Relaxed point defects in Zr7O11N2 (P1)

Each is one defect in a periodic cell, named by the atoms that it adds and removes. Nearby atoms may have rearranged, and its site needn't be the most stable one. Unless it was free, the lattice is the bulk crystal's, which may come from another functional.

Sc in place of one Zr atom (N8O44ScZr27, charge +1), loosely relaxed in r2SCAN:
80
Lattice="5.6535 -1.7176 -7.5088 5.6558 -7.7042 0.0214 -10.5047 -7.7318 -0.0679" pbc="T T T"
Zr 11.273 -9.434 -7.478
Zr 0.491 -11.647 -7.274
Zr 2.983 -3.965 -7.241
O 4.414 -13.388 -7.022
O 7.663 -8.275 -6.988
O -0.446 -8.241 -7.03
O 6.854 -5.707 -6.94
O -3.237 -8.126 -6.757
O -3.436 -10.801 -6.7
O 4.688 -10.756 -6.707
O 4.777 -8.162 -6.718
O 1.853 -13.249 -6.376
O 4.343 -5.548 -6.377
O 2.199 -10.689 -6.257
Zr 0.555 -6.637 -6.16
Zr -1.87 -14.455 -6.149
O 2.185 -8.124 -6.132
O 4.625 -3.072 -6.12
O -0.126 -15.988 -5.887
Zr -1.754 -9.505 -5.843
Zr 6.233 -9.533 -5.841
O -0.181 -10.861 -5.47
Sc 3.572 -12.16 -5.443
Zr 5.968 -4.513 -5.392
O 2.254 -3.058 -5.444
Zr -4.226 -7.048 -5.07
Zr 3.707 -7.122 -5
O 2.105 -5.817 -4.898
O -0.32 -13.71 -4.798
O -2.846 -13.311 -4.64
O -0.43 -5.545 -4.62
Zr 1.447 -9.628 -4.521
O -0.157 -8.261 -4.491
Zr 3.76 -2.028 -4.48
O -2.381 -10.82 -4.304
O -2.756 -8.351 -4.308
O 5.376 -8.243 -4.259
O 8.083 -8.182 -4.312
O 5.694 -10.699 -4.191
O -2.949 -5.797 -3.915
O 5.129 -5.741 -3.853
O -5.017 -10.897 -3.822
O 3.032 -10.932 -3.785
Zr -1.17 -12.348 -3.547
Zr 1.18 -4.625 -3.483
N 2.779 -8.323 -3.441
Zr -1.274 -6.98 -3.206
Zr 6.777 -6.988 -3.095
O 0.615 -10.627 -2.813
Zr -3.297 -9.762 -2.795
Zr 4.459 -9.572 -2.794
O 3.035 -2.96 -2.757
N -4.901 -8.398 -2.587
O 0.405 -13.145 -2.267
O 2.881 -5.518 -2.272
Zr -3.51 -4.419 -2.254
N -2.138 -13.791 -2.155
Zr -5.94 -12.135 -2.229
N 0.334 -6.174 -2.143
O -1.858 -11.165 -1.868
O -1.579 -8.591 -1.831
O 0.604 -3.51 -1.789
O 0.901 -0.85 -1.746
Zr 2.201 -7.3 -1.587
Zr -6.098 -7.119 -1.479
O -4.744 -13.707 -1.357
O -4.277 -11.098 -1.38
O -2.284 -5.975 -1.395
O -1.855 -3.386 -1.387
N -4.282 -8.396 -1.198
N 3.916 -8.45 -0.979
Zr -0.225 -10.276 -0.842
Zr 2.16 -2.573 -0.778
Zr -2.924 -12.528 -0.616
Zr -0.474 -4.866 -0.643
O -6.899 -8.796 -0.408
O 1.241 -8.804 -0.438
N -6.675 -11.495 -0.186
N -4.247 -3.753 -0.202
Zr -2.474 -7.687 -0.089

Sc in place of one Zr atom (N8O44ScZr27, charge +3), loosely relaxed in r2SCAN:
80
Lattice="5.6535 -1.7176 -7.5088 5.6558 -7.7042 0.0214 -10.5047 -7.7318 -0.0679" pbc="T T T"
Zr 3.218 -9.409 -7.485
Zr 0.562 -11.714 -7.291
O -0.463 -8.317 -7.081
O 4.418 -13.387 -7
O 7.447 -8.083 -7.017
O 6.881 -5.496 -6.941
Zr 2.766 -4.34 -6.905
O -3.245 -10.65 -6.797
O -3.298 -8.099 -6.69
O 4.644 -10.76 -6.625
O 4.784 -8.096 -6.614
O 1.94 -13.224 -6.412
O 4.385 -5.578 -6.309
O 4.729 -3.022 -6.28
Zr -1.843 -14.389 -6.239
Zr 0.491 -6.743 -6.171
O -0.256 -15.887 -6.145
O 2.173 -10.756 -6.139
Zr 6.307 -9.458 -5.799
Zr -1.794 -9.384 -5.756
O 2.265 -8.185 -5.69
O -0.245 -10.774 -5.483
O 2.307 -2.969 -5.49
Zr 3.555 -12.209 -5.412
Zr -4.201 -11.986 -5.371
O 2.12 -5.597 -5.226
Zr 1.281 -14.789 -4.977
O -0.28 -13.49 -5.021
Zr 3.837 -6.896 -4.926
O -2.738 -13.357 -4.641
O -0.407 -5.63 -4.627
Zr 3.85 -1.909 -4.56
Zr 1.293 -9.758 -4.54
O -0.152 -8.262 -4.455
O 7.865 -8.283 -4.457
O -2.652 -10.87 -4.341
O 5.774 -10.806 -4.251
O -2.717 -8.303 -4.195
O 5.17 -8.3 -4.107
O -2.913 -5.758 -3.907
O 5.354 -5.717 -3.934
O -5.17 -10.922 -3.793
O 3.087 -10.861 -3.758
Zr -1.205 -12.392 -3.496
N -5.332 -8.322 -3.493
Zr 1.282 -4.693 -3.483
Zr -1.286 -6.973 -3.094
Zr 6.849 -7.009 -3.142
O 0.655 -10.606 -2.77
Zr -3.715 -9.591 -2.812
O 2.983 -5.879 -2.776
O 2.925 -3.161 -2.848
Zr 4.883 -9.836 -2.702
O 0.494 -13.243 -2.434
N 3.19 -8.553 -2.292
N -2.062 -13.864 -2.151
Zr 4.494 -4.518 -2.231
Zr -3.487 -4.384 -2.215
N 0.33 -6.062 -2.132
O -1.819 -11.17 -1.889
O 0.578 -3.527 -1.819
O 0.932 -0.933 -1.791
O -1.412 -8.49 -1.669
Zr -5.85 -7.316 -1.653
O -4.712 -13.773 -1.425
O -4.308 -11.155 -1.437
N 3.894 -8.166 -1.34
Sc 1.914 -7.128 -1.342
O -2.272 -5.945 -1.317
O -1.858 -3.3 -1.225
N -4.117 -8.465 -1.032
Zr 2.225 -2.551 -0.879
Zr -0.266 -10.214 -0.838
Zr -2.878 -12.528 -0.672
O -6.722 -8.954 -0.693
Zr -0.445 -4.831 -0.536
N -6.701 -11.613 -0.344
O 1.279 -8.847 -0.301
N -4.334 -3.886 -0.256
Zr -4.782 -15.383 -0.065

Sc in place of one Zr atom (N8O44ScZr27, charge +2, atomic moments summing to 0.7 μB), loosely relaxed in r2SCAN:
80
Lattice="5.6535 -1.7176 -7.5088 5.6558 -7.7042 0.0214 -10.5047 -7.7318 -0.0679" pbc="T T T"
Zr 3.219 -9.414 -7.51
Sc -4.706 -9.318 -7.49
Zr 0.571 -11.66 -7.215
O -0.49 -8.263 -7.109
O 4.428 -13.366 -6.965
O 7.571 -8.159 -7.021
O 6.889 -5.55 -6.962
Zr 2.832 -4.365 -6.815
O -3.25 -10.69 -6.731
O 4.845 -8.118 -6.653
O 4.691 -10.758 -6.646
O -3.248 -8.073 -6.642
O 1.938 -13.189 -6.374
O 4.436 -5.6 -6.276
O 4.687 -3.004 -6.296
Zr -1.828 -14.367 -6.195
Zr 0.509 -6.756 -6.167
O -0.236 -15.851 -6.11
O 2.244 -10.704 -6.053
O 2.225 -8.133 -6.008
Zr 6.359 -9.463 -5.754
Zr -1.749 -9.42 -5.753
O -0.209 -10.76 -5.454
Zr 3.59 -12.189 -5.387
O 2.296 -3.028 -5.392
Zr 6.239 -4.26 -5.341
O 2.206 -5.661 -5.097
O -0.311 -13.512 -4.953
Zr -4.353 -7.087 -4.992
Zr 3.848 -7.109 -4.978
O -2.838 -13.364 -4.622
O -0.375 -5.635 -4.601
O -0.154 -8.247 -4.5
Zr 3.874 -1.88 -4.538
Zr 1.42 -9.631 -4.444
O 7.902 -8.265 -4.429
O -2.63 -10.88 -4.3
O 5.736 -10.862 -4.265
O 5.323 -8.378 -4.201
O -2.708 -8.317 -4.182
O -2.909 -5.768 -3.905
O -5.133 -10.942 -3.797
O 5.181 -5.797 -3.823
O 3.137 -10.907 -3.668
Zr -1.263 -12.394 -3.494
N -5.302 -8.324 -3.465
Zr 1.304 -4.688 -3.469
N 2.658 -8.17 -3.307
Zr -1.298 -6.98 -3.127
Zr 6.755 -7.008 -3.071
Zr -3.691 -9.586 -2.794
O 3.001 -2.989 -2.781
O 0.706 -10.555 -2.729
Zr 4.899 -9.881 -2.703
O 0.485 -13.207 -2.393
N 3.488 -8.328 -2.251
O 2.865 -5.557 -2.287
N -2.081 -13.885 -2.153
Zr -5.951 -12.182 -2.222
Zr -3.493 -4.377 -2.174
N 0.311 -6.09 -2.118
O -1.783 -11.195 -1.853
O 0.608 -3.52 -1.831
O -1.397 -8.506 -1.701
O 0.711 -0.915 -1.717
Zr -5.86 -7.292 -1.64
O -4.668 -13.702 -1.358
O -4.271 -11.109 -1.394
Zr 1.916 -7.196 -1.403
O -2.254 -5.923 -1.331
O -1.825 -3.244 -1.172
N -4.115 -8.451 -1.002
Zr -0.25 -10.232 -0.819
Zr 2.248 -2.521 -0.837
Zr -2.878 -12.545 -0.637
O -6.755 -8.867 -0.614
Zr -0.449 -4.792 -0.537
O 1.364 -8.873 -0.294
N -6.656 -11.49 -0.229
N -4.298 -3.864 -0.204

Sc in place of one Zr atom (N8O44ScZr27, atomic moments summing to 0.7 μB), loosely relaxed in r2SCAN:
80
Lattice="5.6535 -1.7176 -7.5088 5.6558 -7.7042 0.0214 -10.5047 -7.7318 -0.0679" pbc="T T T"
Zr 0.569 -11.677 -7.229
Zr 2.994 -3.936 -7.246
O -0.492 -8.218 -7.132
O 7.584 -8.184 -7.037
O 6.859 -5.659 -6.971
O 4.434 -13.366 -6.934
O -3.323 -10.813 -6.679
O 4.679 -10.767 -6.651
O -3.291 -8.156 -6.718
O 4.83 -8.129 -6.636
O 1.936 -13.235 -6.375
O 4.346 -5.512 -6.35
Zr -1.857 -14.389 -6.189
Zr 0.545 -6.701 -6.19
O -0.259 -15.856 -6.127
O 2.232 -10.737 -6.08
O 2.2 -8.158 -6.127
O 4.694 -2.991 -6.131
Zr -1.797 -9.486 -5.817
Zr 6.344 -9.465 -5.754
O -0.214 -10.798 -5.513
O 2.285 -3.052 -5.513
Zr 3.563 -12.201 -5.39
Zr 5.974 -4.474 -5.421
Zr -4.376 -7.146 -5.056
Zr 3.754 -7.114 -4.996
O -0.316 -13.545 -4.929
O 2.11 -5.862 -4.911
O -2.844 -13.259 -4.636
O -0.406 -5.579 -4.593
Zr 1.399 -9.652 -4.477
O -0.141 -8.232 -4.516
O 7.877 -8.248 -4.466
Zr 3.877 -1.905 -4.482
O -2.736 -8.247 -4.259
O 5.789 -10.786 -4.2
O -2.378 -10.698 -4.176
O 5.238 -8.35 -4.13
O 5.147 -5.792 -3.896
O -2.921 -5.737 -3.899
O -5.025 -10.971 -3.786
O 3.119 -10.835 -3.693
Zr -1.207 -12.319 -3.52
N -5.303 -8.35 -3.47
Zr 1.273 -4.68 -3.49
N 2.549 -8.149 -3.439
Zr -1.278 -6.996 -3.156
Zr 6.787 -6.983 -3.108
O 0.624 -10.674 -2.818
Zr -3.614 -9.569 -2.801
O 3.043 -2.951 -2.796
Zr 4.855 -9.777 -2.586
O 0.493 -13.243 -2.332
O 2.902 -5.504 -2.275
N -2.072 -13.907 -2.187
Zr -5.908 -12.148 -2.217
Zr -3.494 -4.405 -2.209
N 0.361 -6.152 -2.128
O -1.755 -11.287 -1.789
O -1.534 -8.6 -1.796
O 0.602 -3.477 -1.801
O 0.91 -0.911 -1.779
Zr -5.886 -7.295 -1.632
Zr 2.2 -7.264 -1.482
O -4.667 -13.701 -1.425
O -4.228 -11.114 -1.384
O -2.257 -6.021 -1.358
O -1.792 -3.479 -1.323
N 3.883 -8.508 -1.083
N -4.16 -8.471 -0.996
Zr -0.246 -10.265 -0.811
Zr 2.227 -2.525 -0.797
Zr -2.865 -12.625 -0.647
Zr -0.43 -4.922 -0.585
O -6.81 -8.831 -0.531
O 1.226 -8.789 -0.419
N -6.654 -11.491 -0.23
N -4.245 -3.76 -0.218
Zr -2.46 -7.733 -0.039
Sc 5.638 -7.672 -0.001

Nb in place of one Zr atom (N8NbO44Zr27, charge -1, atomic moments summing to 1.8 μB), loosely relaxed in r2SCAN:
80
Lattice="5.6535 -1.7176 -7.5088 5.6558 -7.7042 0.0214 -10.5047 -7.7318 -0.0679" pbc="T T T"
Zr -4.849 -9.446 -7.569
Zr 0.616 -11.688 -7.204
Zr 2.976 -3.953 -7.192
O -0.46 -8.224 -7.132
O 7.599 -8.241 -7.053
O 6.873 -5.674 -6.955
O 4.478 -13.345 -6.94
O 4.774 -10.669 -6.75
O -3.388 -10.81 -6.7
O -3.237 -8.161 -6.701
O 4.814 -8.068 -6.624
O 1.895 -13.253 -6.4
O 4.384 -5.476 -6.345
Zr -1.85 -14.401 -6.194
Zr 0.575 -6.695 -6.208
O -0.214 -15.838 -6.148
O 2.288 -10.697 -6.066
O 2.193 -8.138 -6.114
O 4.664 -2.972 -6.051
Zr -1.724 -9.441 -5.764
Zr 6.312 -9.417 -5.745
O -0.181 -10.808 -5.507
O 2.193 -3.042 -5.479
Zr 5.989 -4.488 -5.385
Nb 3.802 -12.048 -5.277
Zr 1.35 -14.765 -5.02
Zr 3.729 -7.112 -4.964
O -0.333 -13.565 -4.909
O 2.156 -5.791 -4.949
O -2.833 -13.253 -4.632
O -0.336 -5.707 -4.578
Zr 1.436 -9.649 -4.469
O -0.185 -8.306 -4.513
O 7.945 -8.207 -4.451
Zr 3.888 -1.874 -4.422
O 5.505 -10.878 -4.271
O -2.367 -10.7 -4.197
O -2.743 -8.252 -4.246
O 5.372 -8.33 -4.175
O -2.904 -5.751 -3.875
O 5.166 -5.801 -3.862
O -5.003 -10.982 -3.762
O 2.989 -10.872 -3.616
Zr -1.176 -12.306 -3.501
N -5.29 -8.346 -3.46
Zr 1.201 -4.663 -3.496
N 2.774 -8.293 -3.423
Zr -1.298 -6.993 -3.157
Zr 6.836 -6.967 -3.08
O 0.554 -10.72 -2.834
Zr -3.599 -9.572 -2.782
O 3.066 -2.924 -2.785
Zr 4.442 -9.573 -2.732
O 0.491 -13.276 -2.325
O 2.907 -5.521 -2.326
N -2.061 -13.872 -2.156
Zr -5.917 -12.147 -2.207
Zr -3.507 -4.444 -2.184
N 0.361 -6.17 -2.116
O -1.791 -11.25 -1.793
O -1.565 -8.604 -1.814
O 0.649 -3.499 -1.834
O 0.923 -0.85 -1.743
Zr -5.9 -7.323 -1.61
Zr 2.207 -7.295 -1.573
O -4.679 -13.704 -1.37
O -4.238 -11.108 -1.383
O -2.246 -6.004 -1.347
O -1.802 -3.417 -1.323
N -4.154 -8.469 -0.98
N 3.941 -8.462 -0.951
Zr -0.244 -10.266 -0.834
Zr 2.205 -2.542 -0.81
Zr -2.836 -12.541 -0.58
O 1.31 -8.871 -0.583
Zr -0.419 -4.86 -0.619
O -6.819 -8.843 -0.511
N -6.661 -11.502 -0.236
N -4.231 -3.778 -0.218
Zr -2.442 -7.72 -0.028

Nb in place of one Zr atom (N8NbO44Zr27, charge -3), loosely relaxed in r2SCAN:
80
Lattice="5.6535 -1.7176 -7.5088 5.6558 -7.7042 0.0214 -10.5047 -7.7318 -0.0679" pbc="T T T"
Zr 3.197 -9.481 -7.508
Zr 2.975 -3.949 -7.297
Zr 0.554 -11.654 -7.239
O -0.451 -8.294 -7.154
O 7.45 -8.038 -7.071
O 6.877 -5.556 -6.914
O 4.24 -13.692 -6.673
O 4.647 -10.876 -6.741
O -3.33 -10.748 -6.665
O -3.31 -8.129 -6.698
O 4.788 -8.198 -6.631
O 1.824 -13.194 -6.39
O 4.395 -5.501 -6.343
Zr -1.892 -14.394 -6.205
O 2.173 -8.124 -6.179
Zr 0.524 -6.642 -6.231
O -0.264 -15.844 -6.141
O 4.689 -2.975 -6.096
O 2.218 -10.7 -6.042
Zr -1.758 -9.406 -5.768
Zr 6.368 -9.456 -5.701
O -0.256 -10.753 -5.598
Zr 3.547 -12.208 -5.44
Zr 5.972 -4.477 -5.374
O 2.281 -3.119 -5.413
Zr 3.742 -7.095 -5.06
Zr -4.362 -7.095 -5.014
O 2.093 -5.842 -4.994
O -0.338 -13.559 -4.869
O -2.854 -13.276 -4.615
O -0.205 -8.209 -4.588
O -0.365 -5.467 -4.561
O 7.928 -8.251 -4.458
Zr 3.883 -1.912 -4.452
Zr 1.405 -9.537 -4.345
O -2.755 -8.258 -4.251
O 5.347 -8.216 -4.176
O -2.34 -10.702 -4.087
O 5.727 -10.653 -4.115
O -2.912 -5.763 -3.931
O 5.173 -5.75 -3.882
O -5.034 -10.96 -3.767
O 3.097 -10.908 -3.705
N -5.302 -8.348 -3.483
N 2.821 -8.212 -3.537
Zr 1.305 -4.588 -3.536
Zr -1.159 -12.318 -3.43
O 0.506 -10.919 -3.067
Zr -1.233 -6.956 -3.149
Zr 6.794 -6.959 -3.108
Zr -3.637 -9.558 -2.789
O 3.055 -2.976 -2.798
Zr 4.405 -9.544 -2.721
O 2.922 -5.643 -2.397
O -5.065 -5.61 -2.303
N -2.061 -13.891 -2.155
N 0.405 -6.21 -2.148
Zr 4.522 -4.476 -2.142
Zr -3.433 -4.36 -2.145
O -1.617 -8.583 -1.844
O 0.771 -3.631 -1.783
Nb 2.064 -7.61 -1.736
O 0.886 -0.888 -1.746
O -1.579 -11.292 -1.61
Zr -5.886 -7.292 -1.62
O -4.681 -13.732 -1.411
O -4.201 -11.137 -1.414
O -2.191 -6.001 -1.372
O -1.648 -3.465 -1.305
Zr 0.028 -9.914 -1.207
N -4.161 -8.486 -0.993
N 3.894 -8.313 -0.964
Zr 2.188 -2.525 -0.805
Zr -2.822 -12.561 -0.614
O -6.815 -8.88 -0.642
Zr -0.254 -4.983 -0.595
N -4.303 -3.709 -0.253
N -6.671 -11.517 -0.246
O 1.233 -8.623 -0.135
Zr 5.643 -7.691 0.006

Nb in place of one Zr atom (N8NbO44Zr27, charge -2, atomic moments summing to 0.8 μB), loosely relaxed in r2SCAN:
80
Lattice="5.6535 -1.7176 -7.5088 5.6558 -7.7042 0.0214 -10.5047 -7.7318 -0.0679" pbc="T T T"
Zr 3.194 -9.479 -7.509
Zr 0.554 -11.66 -7.232
Zr 2.988 -3.966 -7.235
O -0.444 -8.297 -7.144
O 7.483 -8.051 -7.098
O 6.872 -5.564 -6.918
O 4.633 -10.891 -6.77
O 4.252 -13.682 -6.685
O -3.338 -10.743 -6.679
O -3.315 -8.134 -6.699
O 4.799 -8.197 -6.638
O 1.835 -13.188 -6.388
O 4.394 -5.501 -6.342
Zr -1.882 -14.39 -6.211
O 2.18 -8.12 -6.175
Zr 0.525 -6.647 -6.234
O -0.263 -15.848 -6.142
O 4.695 -2.978 -6.09
O 2.227 -10.688 -6.024
Zr -1.758 -9.414 -5.768
Zr 6.393 -9.433 -5.708
O -0.247 -10.749 -5.59
Zr 3.555 -12.202 -5.445
Zr 5.988 -4.477 -5.367
O 2.283 -3.126 -5.395
Zr 3.74 -7.099 -5.051
Zr 1.289 -14.803 -4.998
O 2.093 -5.836 -5.009
O -0.334 -13.556 -4.875
O -2.847 -13.279 -4.616
O -0.185 -8.199 -4.571
O -0.365 -5.468 -4.566
O 7.923 -8.257 -4.472
Zr 1.413 -9.546 -4.354
Zr 3.895 -1.908 -4.441
O -2.747 -8.253 -4.252
O 5.357 -8.215 -4.187
O -2.348 -10.706 -4.102
O 5.719 -10.653 -4.137
O -2.917 -5.757 -3.933
O 5.177 -5.747 -3.88
O -5.033 -10.961 -3.763
O 3.083 -10.897 -3.67
N -5.298 -8.345 -3.478
N 2.838 -8.216 -3.508
Zr 1.305 -4.585 -3.544
Zr -1.157 -12.313 -3.436
Zr -1.252 -6.944 -3.171
Zr 6.797 -6.954 -3.109
O 0.507 -10.905 -3.046
Zr -3.633 -9.565 -2.789
O 3.053 -2.975 -2.796
Zr 4.45 -9.541 -2.746
O 2.916 -5.635 -2.403
O -5.076 -5.612 -2.301
N -2.062 -13.892 -2.152
Zr -3.44 -4.409 -2.159
N 0.396 -6.223 -2.143
Zr 4.527 -4.47 -2.143
O -1.597 -8.568 -1.853
O 0.752 -3.629 -1.794
O 0.854 -0.9 -1.752
Nb 2.075 -7.547 -1.7
O -1.605 -11.282 -1.621
Zr -5.889 -7.301 -1.613
O -4.691 -13.744 -1.41
O -4.211 -11.145 -1.412
O -2.2 -5.994 -1.372
O -1.687 -3.436 -1.305
Zr -0.015 -9.928 -1.171
N -4.155 -8.494 -0.99
N 3.867 -8.383 -0.956
Zr 2.188 -2.532 -0.809
Zr -2.83 -12.565 -0.612
O -6.818 -8.881 -0.638
Zr -0.274 -4.968 -0.605
N -4.292 -3.681 -0.284
N -6.672 -11.515 -0.246
O 1.24 -8.637 -0.138
Zr 5.636 -7.689 0.006

Nb in place of one Zr atom (N8NbO44Zr27, atomic moments summing to 0.9 μB), loosely relaxed in r2SCAN:
80
Lattice="5.6535 -1.7176 -7.5088 5.6558 -7.7042 0.0214 -10.5047 -7.7318 -0.0679" pbc="T T T"
Zr 0.559 -11.678 -7.228
Zr 2.983 -3.948 -7.208
O -0.476 -8.224 -7.129
O 7.573 -8.224 -7.074
O 4.433 -13.375 -6.947
O 6.856 -5.657 -6.932
O -3.375 -10.784 -6.712
O 4.717 -10.772 -6.663
O -3.271 -8.138 -6.69
O 4.802 -8.125 -6.646
O 1.93 -13.225 -6.37
O 4.359 -5.509 -6.337
Zr -1.879 -14.43 -6.224
Zr 0.556 -6.684 -6.18
O -0.237 -15.867 -6.141
O 2.258 -10.715 -6.076
O 2.193 -8.151 -6.107
O 4.68 -2.999 -6.064
Zr -1.763 -9.447 -5.77
Zr 6.336 -9.422 -5.733
O -0.185 -10.769 -5.514
O 2.231 -3.073 -5.489
Zr 3.563 -12.212 -5.398
Zr 5.99 -4.493 -5.377
Zr -4.368 -7.127 -5.015
Zr 3.727 -7.1 -4.995
O -0.326 -13.555 -4.942
O 2.101 -5.841 -4.918
O -2.837 -13.287 -4.63
O -0.404 -5.548 -4.594
Zr 1.433 -9.62 -4.452
O -0.162 -8.245 -4.522
O 7.918 -8.242 -4.465
Zr 3.869 -1.909 -4.436
O -2.39 -10.732 -4.21
O -2.738 -8.274 -4.229
O 5.334 -8.258 -4.197
O 5.707 -10.7 -4.15
O -2.912 -5.776 -3.913
O 5.158 -5.769 -3.867
O -5.023 -10.972 -3.749
O 3.073 -10.928 -3.703
Zr -1.198 -12.336 -3.517
N -5.309 -8.356 -3.465
Zr 1.24 -4.602 -3.494
N 2.775 -8.305 -3.392
Zr -1.247 -6.996 -3.137
Zr 6.807 -6.975 -3.105
O 0.611 -10.692 -2.831
Zr -3.614 -9.594 -2.789
O 3.024 -2.984 -2.805
Zr 4.512 -9.588 -2.731
O 0.499 -13.269 -2.354
O 2.897 -5.562 -2.328
N -2.064 -13.887 -2.167
Zr -5.941 -12.168 -2.206
Zr -3.497 -4.43 -2.189
N 0.379 -6.164 -2.13
O -1.774 -11.254 -1.803
O -1.526 -8.59 -1.779
O 0.636 -3.524 -1.783
O 0.878 -0.879 -1.769
Nb 2.204 -7.355 -1.648
Zr -5.883 -7.309 -1.606
O -4.674 -13.724 -1.389
O -4.243 -11.137 -1.368
O -2.244 -6.004 -1.365
O -1.808 -3.413 -1.337
N -4.153 -8.48 -0.992
N 3.916 -8.456 -0.951
Zr -0.237 -10.253 -0.835
Zr 2.186 -2.546 -0.807
Zr -2.85 -12.596 -0.639
O -6.816 -8.854 -0.554
Zr -0.406 -4.892 -0.617
O 1.282 -8.835 -0.519
N -6.678 -11.503 -0.242
N -4.249 -3.78 -0.218
Zr -2.435 -7.731 -0.028
Zr 5.63 -7.708 0.011

Nb in place of one Zr atom (N8NbO44Zr27, charge +1), relaxed in r2SCAN:
80
Lattice="5.6535 -1.7176 -7.5088 5.6558 -7.7042 0.0214 -10.5047 -7.7318 -0.0679" pbc="T T T"
Zr -4.857 -9.433 -7.54
Zr 0.594 -11.757 -7.204
O -0.576 -8.086 -7.178
Zr 2.968 -3.96 -7.161
O 7.618 -8.207 -7.076
O 6.859 -5.664 -6.988
O 4.362 -13.168 -6.772
O -3.406 -10.812 -6.678
O 4.783 -10.655 -6.669
O -3.254 -8.199 -6.656
O 4.807 -8.067 -6.674
O 1.696 -13.421 -6.523
O 4.361 -5.496 -6.355
Zr -1.84 -14.369 -6.209
Zr 0.567 -6.708 -6.188
O -0.226 -15.838 -6.124
O 2.164 -8.216 -6.111
O 2.402 -10.889 -6.032
O 4.629 -2.985 -6.047
Zr 6.414 -9.335 -5.835
Zr -1.745 -9.446 -5.74
O -0.108 -10.702 -5.573
Zr 5.964 -4.501 -5.398
O 2.151 -3.079 -5.439
Nb 4.009 -11.899 -5.158
Zr 1.311 -14.757 -5.013
O -0.348 -13.506 -4.958
Zr 3.755 -7.143 -4.977
O 2.16 -5.849 -4.941
O -2.854 -13.246 -4.643
O -0.296 -5.636 -4.563
Zr 1.45 -9.655 -4.482
O -0.166 -8.265 -4.526
O 7.932 -8.208 -4.493
Zr 3.874 -1.887 -4.413
O 5.456 -10.925 -4.281
O 5.381 -8.374 -4.209
O -2.756 -8.199 -4.198
O -2.309 -10.672 -4.145
O -2.769 -5.627 -4.053
O 5.152 -5.824 -3.872
O -4.999 -10.985 -3.776
O 3.053 -10.875 -3.646
Zr -1.218 -12.368 -3.481
N -5.327 -8.367 -3.437
N 2.795 -8.31 -3.411
Zr 1.335 -4.67 -3.441
Zr -1.273 -6.992 -3.16
Zr 6.816 -6.986 -3.103
O 0.621 -10.668 -2.807
Zr -3.632 -9.55 -2.781
O 3.033 -2.984 -2.805
Zr 4.492 -9.515 -2.641
O 0.548 -13.334 -2.453
O 2.931 -5.546 -2.316
N -2.064 -13.924 -2.192
Zr -5.879 -12.152 -2.204
Zr -3.538 -4.427 -2.192
N 0.381 -6.161 -2.124
O 0.604 -3.471 -1.872
O -1.551 -8.618 -1.783
O -1.672 -11.376 -1.714
O 0.847 -0.863 -1.749
Zr -5.918 -7.329 -1.605
Zr 2.196 -7.32 -1.599
O -4.662 -13.711 -1.365
O -4.178 -11.115 -1.422
O -2.272 -6.018 -1.416
O -1.847 -3.394 -1.317
N -4.171 -8.475 -0.94
N 3.915 -8.455 -0.92
Zr -0.248 -10.237 -0.816
Zr 2.185 -2.526 -0.821
Zr -0.441 -4.836 -0.637
Zr -2.83 -12.602 -0.542
O -6.86 -8.823 -0.516
O 1.282 -8.819 -0.475
N -6.669 -11.486 -0.271
N -4.289 -3.8 -0.222
Zr -2.461 -7.731 -0.048

Nb in place of one Zr atom (N8NbO44Zr27, charge +1), relaxed in HSE06:
80
Lattice="5.6535 -1.7176 -7.5088 5.6558 -7.7042 0.0214 -10.5047 -7.7318 -0.0679" pbc="T T T"
Zr 0.809 -17.141 -7.545
Zr 0.567 -11.673 -7.243
Zr 2.965 -3.935 -7.225
O -0.484 -8.214 -7.126
O 7.567 -8.228 -7.069
O 4.445 -13.366 -6.938
O 6.863 -5.643 -6.916
O -3.371 -10.779 -6.718
O 4.736 -10.765 -6.672
O -3.285 -8.144 -6.681
O 4.805 -8.121 -6.636
O 1.938 -13.227 -6.373
O 4.356 -5.519 -6.35
Zr -1.883 -14.431 -6.222
Zr 0.554 -6.684 -6.174
O -0.24 -15.872 -6.125
O 2.266 -10.721 -6.091
O 2.203 -8.152 -6.087
O 4.675 -3.006 -6.088
Zr -1.767 -9.44 -5.754
Zr 6.326 -9.389 -5.695
O -0.177 -10.745 -5.537
O 2.203 -3.058 -5.536
Zr 3.568 -12.214 -5.403
Zr 5.996 -4.488 -5.375
Zr -4.38 -7.113 -5.005
Zr 3.725 -7.068 -5.019
O -0.337 -13.553 -4.948
O 2.109 -5.834 -4.894
O -2.845 -13.302 -4.619
O -0.396 -5.543 -4.581
Zr 1.4 -9.654 -4.483
O 7.887 -8.261 -4.454
O -0.167 -8.242 -4.527
Zr 3.868 -1.916 -4.442
O -2.383 -10.733 -4.207
O -2.744 -8.263 -4.225
O 5.276 -8.247 -4.179
O 5.718 -10.683 -4.106
O -2.9 -5.762 -3.913
O 5.157 -5.756 -3.869
O -5.026 -10.959 -3.759
O 3.064 -10.904 -3.713
Zr -1.21 -12.357 -3.507
N -5.32 -8.358 -3.47
Zr 1.244 -4.594 -3.491
N 2.691 -8.291 -3.35
Zr -1.255 -7.002 -3.144
Zr 6.803 -6.978 -3.093
O 0.614 -10.699 -2.839
Zr -3.623 -9.58 -2.798
O 3.017 -3.05 -2.833
Zr 4.478 -9.564 -2.729
O 0.511 -13.272 -2.355
N -2.069 -13.897 -2.163
Zr -5.916 -12.158 -2.201
O 2.957 -5.647 -2.233
Zr -3.495 -4.423 -2.192
N 0.422 -6.248 -2.126
O -1.761 -11.278 -1.795
O -1.541 -8.589 -1.779
O 0.685 -3.608 -1.764
O 0.819 -0.901 -1.76
Nb 2.235 -7.37 -1.674
Zr -5.879 -7.308 -1.602
O -4.653 -13.721 -1.388
O -4.239 -11.135 -1.374
O -2.206 -5.98 -1.372
O -1.786 -3.372 -1.338
N -4.149 -8.474 -0.997
N 3.877 -8.36 -0.958
Zr -0.242 -10.256 -0.846
Zr 2.195 -2.555 -0.802
Zr -2.839 -12.595 -0.624
O -6.806 -8.869 -0.58
O 1.292 -8.833 -0.645
Zr -0.392 -4.911 -0.607
N -6.68 -11.504 -0.248
N -4.243 -3.763 -0.214
Zr -2.426 -7.731 -0.033
